Relaxed structures: P-3m1 La2O3(0001) on R-3m RbHoS2(0001)

2 cells of La2O3(0001) on 2 of RbHoS2(0001), with [11-20] along [11-20]; the film is strained by +2.5% and +2.5% in the plane and −3.3% along its normal. The learned potential PET-MAD placed the film on the substrate, for up to three pairs of terminations. DFT then relaxed up to 6 Å on each side of the interface, with the rest of the substrate held and the rest of the film rigid, and the same atoms of each slab alone.

The interface (6 Ho, 12 La, 18 O, 6 Rb and 12 S atoms), relaxed in r2SCAN+rVV10:
54
Lattice="-2.0112 3.4836 0 -6.0337 -3.4836 0 0 0 53.76" pbc="T T F"
Rb -4.047 -0.014 6.717
S -6.033 -1.158 8.796
S -2.02 -1.164 8.773
Ho -2.001 1.166 10.242
Ho -4.045 -2.333 10.28
S -4.012 0.009 11.755
S -0.016 -0.006 11.754
Rb -6.034 -1.161 14.069
Rb -2.011 -1.161 14.069
S -4.022 -2.322 16.406
S -2.011 1.161 16.406
Ho -4.022 0 17.871
Ho 0 0 17.871
S -6.034 -1.161 19.335
S -2.011 -1.161 19.335
Rb -4.022 -2.322 21.673
Rb -2.011 1.161 21.673
S -6.031 -3.481 23.997
S -4.02 0.003 24.018
Ho -6.054 -1.172 25.471
Ho -1.985 -1.146 25.473
S -4.037 -2.33 26.914
S -1.99 1.175 26.956
Rb -4.041 -0.01 28.893
O -1.798 -1.034 31.049
O -5.664 -0.946 31.483
La -1.753 1.314 31.61
La -3.662 -2.111 31.935
O -3.485 0.314 33.132
O -5.904 -3.407 33.235
La -5.822 -1.035 34.597
La -1.663 -0.957 34.611
O -3.761 -2.168 35.095
O -1.692 1.349 35.317
O -5.742 -0.99 37.023
O -1.72 -0.99 37.023
La -3.729 -2.151 37.64
La -1.718 1.333 37.64
O -5.743 -3.314 39.077
O -3.732 0.169 39.077
La -5.74 -0.988 40.51
La -1.718 -0.988 40.51
O -3.728 -2.15 41.13
O -1.717 1.333 41.13
O -5.74 -0.988 42.89
O -1.717 -0.988 42.89
La -3.732 -2.151 43.524
La -1.721 1.332 43.524
O -5.739 -3.305 44.951
O -3.728 0.178 44.951
La -5.742 -0.986 46.437
La -1.719 -0.986 46.437
O -3.727 -2.147 47.005
O -1.716 1.337 47.005

The strained slab of P-3m1 La2O3(0001) alone (12 La and 18 O atoms), relaxed in r2SCAN+rVV10:
30
Lattice="-2.0112 3.4836 0 -6.0337 -3.4836 0 0 0 30.24" pbc="T T F"
O -5.72 -0.989 7.226
O -1.662 -0.947 7.455
La -5.731 1.307 7.849
La -1.646 1.392 7.899
O -7.591 0.238 9.277
O -3.833 0.149 9.371
La -3.755 2.472 10.74
La -5.71 -0.966 10.758
O -1.724 1.329 11.313
O -3.709 -2.134 11.412
O -5.733 -0.983 13.157
O -1.711 -0.983 13.157
La -3.72 -2.144 13.774
La -1.709 1.339 13.774
O -5.734 -3.308 15.211
O -3.722 0.176 15.211
La -5.731 -0.982 16.644
La -1.708 -0.982 16.644
O -3.719 -2.144 17.264
O -1.707 1.34 17.264
O -5.73 -0.981 19.024
O -1.708 -0.981 19.024
La -3.723 -2.145 19.658
La -1.711 1.339 19.658
O -5.729 -3.299 21.084
O -3.718 0.185 21.084
La -5.732 -0.98 22.57
La -1.71 -0.98 22.57
O -3.718 -2.14 23.139
O -1.707 1.343 23.139
